Relaxed structures from a DFT study of an O vacancy holding one H in amorphous In-Zn oxide (In:Zn = 1:2)

They can include metastable forms and reference structures, such as a clean host or a free molecule. Learned potentials proposed many of the starting structures, and made any amorphous part.

A periodic cell (HIn24O83Zn48, charge +1), relaxed in r2SCAN:
156
Lattice="12.4829 0 0 0 12.4829 0 0 0 12.4829" pbc="T T T"
Zn 2.541 0.077 0.077
O 12.106 11.871 0.226
In 4.86 7.901 0.306
O 8.128 3.746 0.564
O 2.317 4.559 0.628
O 9.313 0.779 0.746
O 11.648 2.955 0.664
In 8.342 8.864 0.718
O 8.868 6.76 0.805
Zn 5.537 11.435 0.778
Zn 11.27 1.04 0.908
O 11.332 8.437 0.879
O 7.425 10.975 0.921
O 2.804 7.799 0.96
O 2.222 10.853 1.044
O 2.182 1.647 1.121
O 5.693 5.986 1.092
O 5.08 2.835 1.17
Zn 9.98 3.815 1.19
Zn 4.195 4.599 1.438
O 11.172 5.53 1.39
In 0.483 4.493 1.632
O 5.018 9.679 1.649
Zn 6.814 3.217 2.04
Zn 3.793 1.715 2.207
In 0.488 11.442 2.168
Zn 12.265 7.89 2.417
In 8.247 12.285 2.362
O 4.721 12.447 2.439
O 12.147 0.81 2.714
In 9.49 6.18 2.797
O 0.947 6.439 2.845
Zn 2.728 7.305 2.844
In 3.468 10.716 2.785
O 8.346 8.832 2.88
Zn 6.452 9.604 2.979
O 7.415 1.581 3.087
O 9.645 4.039 3.1
O 3.688 5.607 3.117
Zn 5.707 6.078 3.182
O 9.89 11.449 3.229
O 12.346 9.733 3.278
Zn 1.19 1.749 3.477
O 0.6 3.737 3.541
O 6.189 4.265 3.584
O 1.949 11.872 3.656
O 10.807 7.462 3.814
In 10.208 9.528 3.831
Zn 5.817 0.603 3.946
O 3.032 2.415 3.878
O 5.72 7.907 3.878
O 2.905 8.968 3.905
O 6.856 11.325 3.89
Zn 10.94 0.253 4.147
Zn 8.705 2.624 4.112
Zn 11.262 3.619 4.21
In 2.657 4.424 4.469
O 8.243 6.177 4.484
Zn 0.144 6.011 4.556
Zn 7.48 7.851 4.722
Zn 1.127 9.257 4.749
O 10.451 1.995 4.862
Zn 4.367 8.507 5.207
O 5.357 1.566 5.543
O 11 5.086 5.546
Zn 1.269 12.08 5.47
O 1.03 1.576 5.611
In 5.951 3.655 5.555
O 0.471 7.663 5.696
Zn 7.186 10.951 5.713
O 7.983 3.132 5.834
O 11.684 12.055 5.807
O 1.331 5.093 5.946
Zn 11.034 7.489 5.929
In 3.107 1.83 6.03
O 10.352 9.42 5.951
O 3.919 3.88 6.136
O 7.285 9.102 6.14
In 8.84 5.147 6.219
O 3.757 6.944 6.196
O 1.181 10.328 6.38
O 3.34 12.297 6.512
In 11.581 1.498 6.655
O 4.671 9.782 6.655
Zn 8.04 1.504 6.941
Zn 11.714 10.503 6.938
Zn 5.189 0.17 7.02
O 6.675 5.273 7.008
Zn 12.188 4.74 7.075
In 1.855 6.834 7.083
Zn 8.905 8.747 7.117
O 7.117 12.238 7.084
Zn 5.308 6.546 7.151
O 9.659 6.96 7.185
In 2.912 10.423 7.504
O 9.809 1.27 7.715
O 11.958 3.117 7.971
Zn 6.113 9.504 7.957
Zn 3.441 4.089 8.072
O 2.638 2.309 8.172
O 9.108 4.569 8.248
O 12.344 6.303 8.411
O 2.094 8.461 8.536
H 5.026 4.069 8.592
O 7.506 2.078 8.802
O 2.642 5.695 8.8
O 5.521 7.661 8.769
O 8.145 9.127 8.828
O 11.662 10.103 8.85
O 12.229 0.407 8.941
O 5.108 0.937 8.863
Zn 9.361 2.845 8.915
Zn 7.25 5.048 8.965
In 0.85 2.176 9.214
In 10.073 6.216 9.172
Zn 5.771 2.748 9.268
In 7.007 0.022 9.431
O 2.756 11.328 9.361
Zn 10.371 0.543 9.462
O 5.949 10.698 9.48
Zn 3.375 0.917 9.596
In 0.216 8.301 9.622
In 3.638 7.526 9.679
Zn 0.887 5.354 9.854
In 9.767 9.836 9.862
Zn 7.067 8.015 10.034
O 8.993 11.828 10.018
In 0.774 11.542 10.144
O 8.111 6.375 10.177
O 10.692 7.939 10.296
Zn 4.359 10.814 10.507
O 10.023 2.181 10.636
O 6.439 4.331 10.638
O 0.837 3.618 10.709
O 1.784 0.864 10.815
O 10.717 5.176 10.883
O 3.957 2.717 10.966
Zn 4.543 4.528 10.971
Zn 11.389 3.432 11.246
O 0.727 6.816 11.19
O 3.814 9.052 11.187
O 0.643 9.742 11.181
O 3.99 6.285 11.329
O 6.999 0.909 11.466
Zn 8.455 2.137 11.89
O 4.4 12.232 11.931
Zn 5.266 1.645 12.009
Zn 2.207 2.799 12.007
O 6.779 8.13 11.964
O 9.562 10.044 11.965
Zn 8.607 11.866 11.984
In 7.407 5.634 12.129
In 11.031 6.778 12.151
Zn 2.223 6.327 12.293
Zn 2.185 9.322 12.319
Zn 11.499 10.083 12.443

A periodic cell (HIn24O83Zn48, charge +1), relaxed in HSE06:
156
Lattice="12.4829 0 0 0 12.4829 0 0 0 12.4829" pbc="T T T"
Zn 2.516 0.057 0.035
In 4.857 7.904 0.285
O 12.066 11.85 0.34
O 8.119 3.746 0.567
O 2.285 4.568 0.636
O 11.635 2.963 0.68
In 8.337 8.854 0.717
O 9.302 0.769 0.764
O 8.84 6.755 0.832
O 11.368 8.419 0.84
Zn 5.523 11.431 0.785
O 2.818 7.805 0.937
O 7.421 10.98 0.931
Zn 11.263 1.045 0.956
O 2.212 10.852 1.047
O 2.179 1.633 1.069
O 5.676 5.986 1.071
O 5.056 2.824 1.186
Zn 9.968 3.833 1.201
Zn 4.177 4.591 1.436
O 11.163 5.539 1.384
In 0.463 4.506 1.643
O 5.009 9.671 1.644
Zn 6.791 3.205 2.047
Zn 3.743 1.692 2.203
In 0.499 11.456 2.201
Zn 12.234 7.901 2.421
In 8.237 12.28 2.368
O 4.694 12.437 2.442
O 12.152 0.817 2.764
In 9.48 6.187 2.805
O 0.935 6.454 2.826
Zn 2.716 7.301 2.815
In 3.46 10.699 2.767
O 8.35 8.856 2.867
Zn 6.45 9.609 2.966
O 7.422 1.577 3.09
O 9.632 4.058 3.107
O 3.677 5.602 3.117
Zn 5.694 6.079 3.158
O 12.319 9.747 3.284
O 9.82 11.469 3.336
Zn 1.133 1.804 3.555
O 0.573 3.784 3.555
O 6.196 4.277 3.595
O 1.955 11.818 3.674
O 10.781 7.482 3.797
In 10.2 9.541 3.842
Zn 5.811 0.598 3.935
O 3.001 2.429 3.879
O 5.731 7.903 3.872
O 2.902 8.957 3.888
O 6.833 11.327 3.885
Zn 8.702 2.632 4.121
Zn 10.934 0.261 4.18
Zn 11.231 3.647 4.232
In 2.686 4.429 4.485
O 8.269 6.194 4.51
Zn 0.188 6.002 4.553
Zn 7.478 7.861 4.718
Zn 1.124 9.251 4.739
O 10.453 2.012 4.889
Zn 4.355 8.476 5.188
O 5.355 1.581 5.527
Zn 1.269 12.079 5.473
O 1.042 1.573 5.633
In 5.96 3.656 5.551
O 11.004 5.122 5.555
O 0.473 7.651 5.693
Zn 7.215 10.958 5.697
O 7.983 3.148 5.842
O 11.696 12.067 5.834
O 1.358 5.093 5.946
Zn 11.02 7.459 5.901
O 10.361 9.402 5.948
In 3.117 1.823 6.021
O 3.933 3.864 6.132
O 7.31 9.114 6.146
In 8.831 5.158 6.24
O 3.753 6.933 6.206
O 1.195 10.321 6.377
O 3.368 12.303 6.495
O 4.678 9.752 6.634
In 11.584 1.498 6.671
Zn 8.056 1.511 6.948
Zn 11.721 10.483 6.923
Zn 5.212 0.203 7.022
O 6.668 5.265 7.018
Zn 12.195 4.749 7.073
In 1.854 6.835 7.084
Zn 8.917 8.737 7.128
O 7.132 12.245 7.068
Zn 5.3 6.541 7.173
O 9.661 6.953 7.201
In 2.943 10.423 7.45
O 9.82 1.293 7.729
Zn 6.122 9.5 7.943
O 12.002 3.111 7.952
Zn 3.425 4.08 8.057
O 2.641 2.293 8.163
O 9.115 4.58 8.26
O 12.346 6.303 8.41
O 2.086 8.446 8.538
H 5.01 4.083 8.635
O 7.51 2.071 8.805
O 2.642 5.694 8.79
O 5.518 7.665 8.779
O 8.178 9.116 8.849
O 11.672 10.098 8.849
O 12.227 0.409 8.918
O 5.124 0.931 8.871
Zn 9.35 2.852 8.929
Zn 7.264 5.061 8.977
In 0.861 2.159 9.206
In 10.075 6.223 9.182
Zn 5.781 2.735 9.295
O 2.788 11.297 9.302
In 7.023 0.023 9.433
Zn 10.372 0.556 9.47
O 5.974 10.707 9.456
Zn 3.384 0.917 9.582
In 0.223 8.292 9.627
In 3.632 7.533 9.669
Zn 0.885 5.349 9.848
In 9.782 9.836 9.875
Zn 7.077 8.015 10.042
In 0.808 11.497 10.009
O 9.007 11.821 10.028
O 8.121 6.375 10.208
O 10.709 7.939 10.29
Zn 4.382 10.809 10.483
O 10.024 2.188 10.644
O 6.448 4.339 10.64
O 0.837 3.595 10.692
O 1.775 0.803 10.76
Zn 4.549 4.539 10.914
O 10.746 5.186 10.876
O 3.956 2.722 10.961
O 0.738 6.817 11.178
O 3.818 9.051 11.171
O 0.652 9.775 11.151
Zn 11.396 3.43 11.258
O 3.983 6.288 11.304
O 6.991 0.914 11.456
Zn 8.453 2.125 11.903
O 4.396 12.218 11.917
Zn 5.247 1.635 12.018
Zn 2.213 2.815 12.001
O 6.772 8.149 11.973
O 9.557 10.024 11.968
Zn 8.61 11.854 11.996
In 7.405 5.624 12.142
In 11.057 6.774 12.141
Zn 2.233 6.329 12.285
Zn 2.192 9.341 12.304
Zn 11.508 10.084 12.435

A periodic cell (In24O84Zn48), relaxed in r2SCAN:
156
Lattice="12.4829 0 0 0 12.4829 0 0 0 12.4829" pbc="T T T"
Zn 2.668 0.106 0.138
O 12.174 11.879 0.095
In 4.856 7.918 0.287
O 11.678 2.939 0.628
O 8.214 3.715 0.639
O 2.339 4.539 0.584
In 8.348 8.912 0.625
O 9.335 0.784 0.699
O 8.905 6.772 0.742
O 7.44 11.013 0.833
Zn 5.552 11.403 0.804
Zn 11.279 1.02 0.851
O 2.798 7.773 0.941
O 11.346 8.434 0.853
O 2.267 10.834 1.019
O 5.103 2.809 1.139
O 5.681 6.029 1.105
O 2.219 1.659 1.159
Zn 10.043 3.794 1.239
O 11.2 5.529 1.348
Zn 4.222 4.581 1.371
In 0.511 4.501 1.593
O 5.081 9.631 1.705
Zn 6.853 3.146 1.992
In 0.525 11.408 2.118
Zn 3.866 1.703 2.218
In 8.278 12.239 2.314
Zn 12.315 7.881 2.365
O 4.739 12.409 2.454
O 12.172 0.762 2.64
O 8.42 8.826 2.71
In 9.476 6.261 2.753
O 0.969 6.412 2.838
Zn 2.755 7.272 2.83
In 3.505 10.658 2.798
O 7.447 1.526 3.076
O 9.668 4.093 3.121
O 3.685 5.553 3.091
Zn 5.682 6.065 3.139
Zn 6.544 9.403 3.077
O 9.944 11.42 3.149
O 12.36 9.722 3.23
Zn 1.239 1.72 3.359
O 0.615 3.692 3.483
O 6.26 4.263 3.473
O 1.968 11.83 3.629
O 10.894 7.442 3.773
In 10.179 9.478 3.758
O 3.053 2.399 3.86
O 2.897 8.919 3.918
O 6.909 11.237 3.868
Zn 5.878 0.525 3.953
O 5.664 7.841 3.956
Zn 10.962 0.231 4.089
Zn 8.714 2.644 4.07
Zn 11.288 3.639 4.187
In 2.598 4.4 4.43
Zn 0.097 6.061 4.543
O 8.417 6.315 4.494
Zn 1.111 9.26 4.728
O 10.463 1.986 4.782
Zn 6.994 7.288 5.268
Zn 4.294 8.459 5.317
In 5.923 3.676 5.422
Zn 1.281 12.082 5.444
O 5.356 1.54 5.508
O 1.028 1.584 5.563
O 10.994 5.049 5.562
O 0.415 7.691 5.701
Zn 7.185 10.804 5.686
O 7.947 3.108 5.801
O 11.672 12.062 5.777
O 1.305 5.115 5.912
Zn 10.965 7.496 5.9
O 10.252 9.419 5.886
In 3.112 1.831 6.01
O 3.9 3.869 6.092
In 8.828 5.115 6.167
O 7.131 8.984 6.231
O 6.617 5.583 6.318
O 3.742 6.929 6.356
O 1.138 10.328 6.357
O 3.251 12.298 6.495
In 11.577 1.522 6.576
O 4.564 9.851 6.676
Zn 5.148 0.019 6.908
Zn 8.009 1.439 6.857
Zn 11.659 10.487 6.878
O 7.097 12.168 7.002
Zn 12.188 4.755 7.079
In 1.794 6.87 7.085
Zn 8.836 8.713 7.08
O 9.63 6.934 7.177
Zn 5.207 6.24 7.422
O 9.806 1.277 7.648
In 2.804 10.455 7.575
O 11.946 3.103 7.938
Zn 6.02 9.436 7.949
Zn 3.319 4.187 7.983
O 2.65 2.355 8.153
O 8.889 4.579 8.246
O 12.288 6.328 8.379
O 2.047 8.503 8.548
O 5.056 0.865 8.732
O 7.462 2.039 8.704
O 5.225 4.523 8.661
Zn 9.316 2.836 8.824
O 2.521 5.729 8.815
O 5.475 7.648 8.801
O 8.134 9.046 8.833
O 11.561 10.029 8.754
Zn 5.667 2.665 8.946
O 12.235 0.392 9.062
In 0.851 2.181 9.188
In 9.966 6.223 9.16
Zn 7.201 4.835 9.276
In 6.975 -0.001 9.365
Zn 10.352 0.549 9.412
O 5.917 10.683 9.446
O 2.707 11.384 9.431
Zn 3.385 0.962 9.619
In 0.153 8.321 9.585
In 3.58 7.524 9.676
In 9.734 9.832 9.814
Zn 0.765 5.366 9.859
O 8.965 11.83 9.931
Zn 7.025 7.965 10.03
O 8.054 6.32 10.244
O 10.644 7.921 10.3
In 0.773 11.65 10.396
Zn 4.348 10.822 10.507
O 9.975 2.212 10.563
O 0.814 3.615 10.684
Zn 4.655 4.542 10.739
O 10.78 5.176 10.789
O 1.832 0.96 10.886
O 3.982 2.711 10.866
O 6.545 4.13 11.005
Zn 11.364 3.409 11.217
O 0.724 6.842 11.186
O 3.791 9.057 11.181
O 0.619 9.723 11.157
O 4.024 6.263 11.296
O 7.033 0.908 11.391
Zn 8.423 2.206 11.838
Zn 5.347 1.737 11.914
O 6.76 8.178 11.947
O 9.588 10.098 11.908
Zn 8.581 11.926 11.905
O 4.461 12.237 11.929
Zn 2.25 2.793 11.967
In 11.03 6.767 12.117
In 7.408 5.608 12.243
Zn 2.256 6.297 12.227
Zn 2.155 9.285 12.299
Zn 11.491 10.073 12.411

A periodic cell (HIn24O83Zn48, charge -1), relaxed in r2SCAN:
156
Lattice="12.4829 0 0 0 12.4829 0 0 0 12.4829" pbc="T T T"
Zn 2.482 0.012 0.055
O 12.284 11.881 0.242
In 4.9 7.944 0.322
O 11.585 2.946 0.636
O 8.051 3.769 0.593
O 2.312 4.525 0.631
In 8.429 9.012 0.634
O 8.985 6.842 0.731
O 11.441 8.494 0.844
O 7.49 11.154 0.824
Zn 5.578 11.443 0.807
O 9.464 0.924 0.948
Zn 11.479 1.005 0.909
O 2.852 7.742 0.943
O 2.147 1.599 1.098
O 5.022 2.808 1.133
O 5.715 6.051 1.105
O 2.279 10.782 1.078
Zn 9.681 2.964 1.259
Zn 4.213 4.599 1.402
O 11.381 5.744 1.394
In 0.439 4.425 1.574
O 5.12 9.672 1.692
Zn 6.769 3.135 1.98
Zn 3.759 1.684 2.187
In 0.551 11.364 2.223
Zn 12.321 7.755 2.34
In 8.307 12.243 2.418
O 4.734 12.45 2.438
In 9.625 6.053 2.648
O 8.434 8.955 2.706
O 12.205 0.744 2.758
Zn 2.803 7.289 2.849
In 3.544 10.687 2.809
O 1.067 6.402 2.938
O 9.727 3.901 2.985
O 7.426 1.55 3.097
O 3.749 5.574 3.108
Zn 6.564 9.456 3.056
Zn 5.754 6.054 3.153
O 12.385 9.66 3.275
O 9.929 11.404 3.307
Zn 1.212 1.713 3.512
O 0.603 3.685 3.486
O 6.236 4.228 3.489
O 2.005 11.821 3.69
O 10.896 7.384 3.791
In 10.232 9.428 3.756
Zn 5.832 0.584 3.949
O 3.043 2.399 3.87
O 5.733 7.867 3.919
O 2.969 8.942 3.93
O 6.862 11.284 3.875
Zn 8.689 2.637 4.13
Zn 10.977 0.214 4.186
Zn 11.286 3.556 4.189
O 8.43 6.19 4.314
In 2.592 4.416 4.392
Zn 0.099 6.039 4.564
Zn 1.162 9.211 4.734
O 10.432 1.957 4.866
Zn 7.178 7.364 5.125
Zn 4.409 8.527 5.276
O 5.341 1.546 5.544
In 5.905 3.72 5.462
O 10.986 4.995 5.539
Zn 1.334 12.096 5.511
O 1.019 1.632 5.614
O 0.489 7.661 5.739
Zn 7.194 10.831 5.671
O 7.928 3.142 5.842
O 1.315 5.094 5.915
Zn 11.054 7.523 5.917
O 10.357 9.43 5.907
O 11.745 12.079 5.86
In 3.109 1.882 6.061
O 3.886 3.933 6.094
In 8.841 5.161 6.121
O 6.655 5.694 6.206
O 7.239 8.995 6.198
O 3.841 7.084 6.411
O 1.192 10.285 6.364
O 3.196 12.323 6.502
O 4.731 10.024 6.581
In 11.579 1.522 6.669
Zn 7.958 1.444 6.876
Zn 11.737 10.474 6.9
Zn 5.123 12.457 6.885
O 7.104 12.158 7.03
Zn 12.202 4.757 7.071
In 1.892 6.793 7.093
O 9.675 6.971 7.138
Zn 8.927 8.785 7.097
Zn 5.396 6.513 7.389
In 2.901 10.378 7.505
O 9.748 1.333 7.664
Zn 6.122 9.606 7.94
O 11.872 3.159 8.001
Zn 3.615 4.055 8.129
O 2.582 2.322 8.182
O 8.838 4.707 8.23
O 12.367 6.322 8.39
O 2.132 8.446 8.546
Zn 5.587 2.67 8.628
O 5.05 0.767 8.732
O 7.406 2.093 8.741
Zn 9.293 2.955 8.709
H 5.624 5.451 8.7
O 2.656 5.626 8.799
O 5.517 7.923 8.813
O 8.264 9.188 8.835
O 11.729 10.158 8.836
O 12.136 0.486 8.996
In 0.81 2.223 9.24
Zn 7.15 5.146 9.169
In 9.99 6.31 9.151
O 2.771 11.296 9.349
In 6.963 0.037 9.424
Zn 10.284 0.725 9.483
Zn 3.367 0.961 9.58
In 0.251 8.303 9.605
O 6.032 10.661 9.586
In 3.667 7.466 9.687
Zn 0.851 5.343 9.855
In 9.829 9.974 9.881
O 8.975 11.95 10.044
Zn 7.066 8.189 10.055
In 0.769 11.546 10.059
O 8.09 6.499 10.247
O 10.716 8.011 10.267
O 9.786 2.4 10.549
Zn 4.363 10.784 10.505
O 1.768 0.837 10.789
O 0.75 3.622 10.762
Zn 4.682 4.38 10.751
O 10.778 5.271 10.782
O 3.891 2.647 10.943
O 6.638 4.238 10.868
O 0.691 9.758 11.147
O 0.823 6.839 11.159
O 3.827 9.009 11.199
Zn 7.913 2.721 11.316
Zn 11.238 3.496 11.269
O 4.105 6.153 11.272
O 6.983 1.007 11.429
O 4.387 12.185 11.949
Zn 5.192 1.594 11.98
Zn 2.193 2.786 12.004
O 6.819 8.225 11.998
O 9.674 10.223 11.961
Zn 8.61 12.249 12.002
In 11.054 6.837 12.114
In 7.439 5.755 12.234
Zn 2.324 6.259 12.236
Zn 2.186 9.274 12.317
Zn 11.588 10.132 12.419

A periodic cell (HIn24O83Zn48, charge -1), relaxed in HSE06:
156
Lattice="12.4829 0 0 0 12.4829 0 0 0 12.4829" pbc="T T T"
Zn 2.482 12.479 0.019
In 4.899 7.943 0.297
O 12.247 11.861 0.332
O 8.041 3.771 0.607
O 2.274 4.532 0.639
In 8.412 9.009 0.624
O 11.584 2.954 0.651
O 8.962 6.845 0.752
O 11.503 8.47 0.791
O 7.493 11.166 0.834
Zn 5.572 11.434 0.814
O 2.868 7.74 0.917
O 9.46 0.919 0.983
Zn 11.477 1.011 0.957
O 2.136 1.573 1.064
O 5.703 6.054 1.088
O 2.276 10.777 1.07
O 5.005 2.798 1.159
Zn 9.678 2.977 1.273
Zn 4.193 4.588 1.389
O 11.338 5.729 1.389
In 0.416 4.455 1.589
O 5.115 9.658 1.685
Zn 6.752 3.136 1.999
Zn 3.716 1.66 2.183
In 0.57 11.376 2.238
Zn 12.287 7.786 2.35
In 8.291 12.242 2.431
O 4.707 12.434 2.439
In 9.613 6.059 2.661
O 8.444 8.988 2.684
O 12.208 0.737 2.803
Zn 2.784 7.277 2.812
In 3.538 10.663 2.785
O 1.039 6.42 2.9
O 9.707 3.911 3
Zn 6.564 9.45 3.047
O 7.425 1.546 3.11
O 3.725 5.561 3.097
Zn 5.727 6.05 3.134
O 12.348 9.688 3.274
O 9.831 11.427 3.448
O 0.58 3.726 3.497
O 6.234 4.239 3.511
Zn 1.16 1.76 3.566
O 2.013 11.753 3.704
O 10.869 7.412 3.772
In 10.214 9.448 3.774
Zn 5.818 0.578 3.942
O 3.01 2.396 3.864
O 5.746 7.856 3.917
O 2.961 8.925 3.902
O 6.825 11.278 3.864
Zn 8.685 2.637 4.148
Zn 10.975 0.216 4.218
Zn 11.256 3.584 4.208
O 8.453 6.2 4.343
In 2.608 4.405 4.397
Zn 0.139 6.041 4.556
Zn 1.155 9.214 4.718
O 10.44 1.972 4.89
Zn 7.173 7.357 5.136
Zn 4.392 8.504 5.252
O 5.33 1.558 5.532
In 5.909 3.723 5.474
O 10.988 5.035 5.545
Zn 1.347 12.094 5.514
O 1.028 1.627 5.629
O 0.484 7.655 5.729
Zn 7.199 10.834 5.652
O 7.926 3.151 5.858
O 1.334 5.102 5.899
Zn 11.034 7.493 5.886
O 10.363 9.412 5.91
O 11.764 12.085 5.885
In 3.111 1.878 6.061
O 3.886 3.918 6.065
In 8.834 5.169 6.142
O 6.657 5.691 6.223
O 7.259 9.005 6.196
O 3.826 7.078 6.406
O 1.206 10.275 6.359
O 3.216 12.326 6.491
O 4.729 9.997 6.55
In 11.586 1.518 6.679
Zn 5.137 0.019 6.905
Zn 7.978 1.437 6.89
Zn 11.745 10.455 6.888
O 7.107 12.16 7.008
Zn 12.213 4.761 7.063
In 1.886 6.793 7.091
Zn 8.932 8.773 7.108
O 9.677 6.963 7.156
Zn 5.385 6.526 7.387
In 2.925 10.37 7.464
O 9.767 1.345 7.674
Zn 6.118 9.62 7.922
O 11.916 3.147 7.977
Zn 3.64 4.044 8.114
O 2.574 2.309 8.172
O 8.853 4.713 8.241
O 12.372 6.313 8.384
O 2.124 8.427 8.544
Zn 5.616 2.672 8.618
Zn 9.285 2.956 8.723
O 5.072 0.76 8.756
O 7.428 2.063 8.753
O 2.664 5.626 8.775
H 5.65 5.572 8.77
O 5.504 7.96 8.811
O 11.73 10.149 8.833
O 8.296 9.18 8.852
O 12.142 0.48 8.988
In 0.819 2.203 9.231
Zn 7.173 5.173 9.186
In 10 6.315 9.161
O 2.792 11.249 9.303
In 6.977 0.041 9.445
Zn 10.287 0.728 9.487
Zn 3.396 1.028 9.597
In 0.263 8.293 9.616
O 6.056 10.677 9.568
In 3.669 7.46 9.672
Zn 0.874 5.338 9.84
In 9.842 9.967 9.891
Zn 7.068 8.182 10.045
In 0.807 11.515 9.955
O 8.992 11.944 10.066
O 8.118 6.511 10.283
O 10.74 8.006 10.261
Zn 4.377 10.78 10.476
O 9.796 2.404 10.556
O 1.77 0.783 10.746
O 0.75 3.6 10.737
Zn 4.698 4.37 10.673
O 10.785 5.279 10.786
O 6.654 4.248 10.873
O 3.877 2.644 10.972
O 0.844 6.834 11.136
O 0.7 9.79 11.119
O 4.098 6.139 11.242
O 3.832 9.001 11.182
Zn 7.916 2.725 11.326
Zn 11.25 3.502 11.276
O 6.985 1.014 11.438
O 4.398 12.171 11.938
Zn 5.185 1.592 11.996
Zn 2.18 2.797 12.012
O 6.809 8.243 11.997
O 9.673 10.184 11.96
Zn 8.607 12.261 12.019
In 11.04 6.83 12.115
In 7.439 5.747 12.245
Zn 2.338 6.256 12.219
Zn 2.193 9.281 12.295
Zn 11.596 10.13 12.401

A periodic cell (HIn24O83Zn48, charge +1), relaxed in r2SCAN:
156
Lattice="12.4829 0 0 0 12.4829 0 0 0 12.4829" pbc="T T T"
Zn 2.523 0.044 0.047
In 4.853 7.911 0.27
O 11.972 11.833 0.408
O 8.028 3.773 0.533
O 2.239 4.561 0.608
O 11.847 8.258 0.647
O 11.541 2.972 0.744
In 8.198 8.932 0.68
O 9.288 0.805 0.778
O 8.803 6.821 0.767
O 7.455 11.051 0.801
Zn 5.536 11.391 0.752
O 2.811 7.805 0.905
Zn 11.271 1.065 1.028
O 2.203 10.84 1.036
O 2.169 1.606 1.12
O 5.74 5.979 1.117
Zn 9.864 3.82 1.248
O 5.011 2.836 1.312
Zn 4.147 4.594 1.391
O 11.02 5.522 1.394
In 0.403 4.561 1.631
O 5.081 9.662 1.651
Zn 6.75 3.27 2.12
In 0.529 11.511 2.225
Zn 3.654 1.744 2.349
Zn 12.236 7.883 2.445
In 8.176 12.285 2.365
O 4.69 12.477 2.404
In 3.488 10.704 2.744
O 12.186 0.882 2.81
In 9.369 6.239 2.804
O 0.929 6.411 2.785
Zn 2.675 7.299 2.762
O 8.358 8.874 2.789
O 3.723 5.66 2.996
Zn 6.478 9.547 3.036
O 7.366 1.588 3.079
O 9.424 4.076 3.125
Zn 5.727 6.082 3.158
O 12.29 9.762 3.248
O 9.79 11.503 3.311
O 0.329 3.845 3.55
Zn 1.075 2.009 3.654
O 6.124 4.28 3.709
O 10.734 7.507 3.726
O 2.019 11.867 3.662
O 2.868 8.956 3.811
In 10.164 9.564 3.822
Zn 5.754 0.6 3.925
O 5.789 7.893 3.88
O 6.803 11.316 3.869
O 2.974 2.649 3.981
Zn 10.917 0.278 4.156
Zn 8.634 2.56 4.153
Zn 11.04 3.668 4.217
Zn 0.347 5.748 4.519
O 8.231 6.216 4.566
In 3.138 4.722 4.734
Zn 1.094 9.217 4.681
O 10.392 1.994 4.906
Zn 7.357 7.776 4.993
Zn 4.308 8.41 5.075
Zn 1.252 12.077 5.414
O 5.392 1.576 5.516
O 0.507 7.543 5.549
O 1.026 1.559 5.65
O 11.011 5.123 5.583
In 6.037 3.625 5.684
O 3.745 6.669 5.725
Zn 7.176 10.985 5.686
Zn 11.047 7.368 5.779
O 11.681 12.047 5.787
O 8.055 3.141 5.904
O 10.403 9.353 5.915
In 3.102 1.843 6.042
O 1.459 4.973 6.022
O 7.336 9.171 6.237
In 8.866 5.155 6.264
O 1.188 10.314 6.287
O 4.065 3.789 6.414
O 3.439 12.296 6.434
O 4.621 9.597 6.544
In 11.603 1.473 6.678
Zn 8.097 1.471 6.947
Zn 11.736 10.465 6.87
O 6.624 5.295 7.049
In 1.922 6.88 6.973
Zn 5.225 0.294 7.071
Zn 12.25 4.714 7.077
O 7.145 12.241 7.075
O 9.706 6.964 7.185
Zn 9.003 8.786 7.154
Zn 5.047 6.423 7.25
In 2.951 10.427 7.382
O 9.85 1.211 7.731
Zn 6.057 9.438 7.883
O 11.946 3.11 8.004
O 2.604 2.228 8.172
Zn 3.207 4.087 8.187
O 9.13 4.58 8.294
O 3.376 6.019 8.269
O 12.479 6.254 8.374
O 2.138 8.534 8.366
O 7.608 2.02 8.795
O 5.54 7.705 8.753
O 11.708 10.072 8.787
O 12.227 0.392 8.879
O 5.18 0.989 8.904
Zn 9.421 2.828 8.884
Zn 7.239 5.078 8.921
O 8.299 9.055 8.9
In 10.116 6.233 9.149
O 2.856 11.344 9.239
In 0.84 2.147 9.257
O 5.989 10.671 9.387
In 7.078 12.435 9.4
Zn 10.394 0.528 9.484
In 0.321 8.3 9.531
Zn 3.448 0.989 9.668
In 3.579 7.556 9.729
H 2.827 4.351 9.835
Zn 6.079 2.505 9.878
In 9.886 9.799 9.91
In 0.876 11.492 9.934
Zn 7.078 7.968 9.968
Zn 0.568 5.304 10.052
O 9.056 11.791 10.116
O 8.162 6.296 10.259
O 10.815 7.891 10.296
O 6.218 4.37 10.427
Zn 4.4 10.817 10.434
O 9.99 2.175 10.657
Zn 4.272 4.489 10.68
O 1.465 6.915 10.674
O 1.765 0.773 10.793
O 0.742 3.511 10.806
O 11.088 5.261 10.82
O 3.961 2.568 11.08
O 0.685 9.795 11.088
O 3.822 9.107 11.18
O 6.85 1.177 11.338
Zn 11.319 3.377 11.328
O 4.17 6.295 11.36
Zn 8.434 2.103 11.931
O 6.748 8.141 11.894
O 4.4 12.173 11.923
Zn 2.191 2.783 12.044
O 9.688 9.916 12.036
In 7.249 5.626 12.101
Zn 8.93 11.787 12.072
In 10.729 6.807 12.211
Zn 5.156 1.576 12.262
Zn 2.344 6.29 12.25
Zn 2.162 9.318 12.288
Zn 11.657 10.015 12.474
